Relaxed structures: C2/m NbTe2(20-1) on Fm-3m Cu(111)

3 cells of NbTe2(20-1) on 19 of Cu(111), with [1-32] along [2-53]; the film is strained by −0.3% and −2.1% in the plane and +1.0% along its normal. The learned potential PET-MAD placed the film on the substrate, for up to three pairs of terminations. DFT then relaxed up to 6 Å on each side of the interface, with the rest of the substrate held and the rest of the film rigid, and the same atoms of each slab alone.

The strained slab of C2/m NbTe2(20-1) alone (18 Nb and 36 Te atoms), relaxed in r2SCAN+rVV10:
54
Lattice="-1.262 -10.929 0 8.8338 -6.5574 0 0 0 24" pbc="T T F"
Te 6.441 -13.794 6.604
Te 3.442 -11.573 6.605
Te 0.522 -9.408 6.601
Te 3.787 -8.014 6.641
Te 0.894 -5.868 6.641
Te 6.729 -10.259 6.733
Te 7.213 -6.54 7.166
Te 4.272 -4.339 7.156
Te 1.312 -2.16 7.165
Nb 4.549 -13.22 8.529
Nb 7.495 -15.435 8.569
Nb 7.748 -12.223 8.625
Nb 1.574 -11.042 8.57
Nb 4.565 -9.853 8.624
Nb 1.738 -7.764 8.633
Nb 7.772 -8.862 8.734
Nb 4.827 -6.657 8.713
Nb 1.908 -4.488 8.71
Te 5.088 -15.536 10.072
Te 2.161 -13.361 10.073
Te -0.806 -11.185 10.091
Te 5.599 -11.786 10.482
Te 2.605 -9.628 10.586
Te 5.875 -8.296 10.642
Te -0.305 -7.468 10.586
Te 2.95 -6.121 10.648
Te 0.024 -3.95 10.638
Te 6.386 -13.768 13.443
Te 3.441 -11.582 13.443
Te 0.496 -9.396 13.443
Te 7.326 -6.348 13.394
Te 4.382 -4.162 13.394
Te 1.437 -1.977 13.394
Te 6.885 -10.016 13.928
Te 3.94 -7.83 13.928
Te 0.996 -5.644 13.928
Nb 8.412 -7.962 15.315
Nb 5.467 -5.776 15.315
Nb 2.522 -3.591 15.315
Nb 7.295 -15.616 15.381
Nb 4.351 -13.43 15.381
Nb 7.44 -12.345 15.435
Nb 1.406 -11.244 15.381
Nb 4.495 -10.159 15.435
Nb 1.55 -7.973 15.435
Te 6.025 -8.099 16.87
Te 3.081 -5.913 16.87
Te 0.136 -3.727 16.87
Te 5.244 -15.301 17.329
Te 2.3 -13.115 17.329
Te -0.645 -10.929 17.329
Te 5.585 -11.766 17.366
Te 2.64 -9.581 17.366
Te -0.304 -7.395 17.366
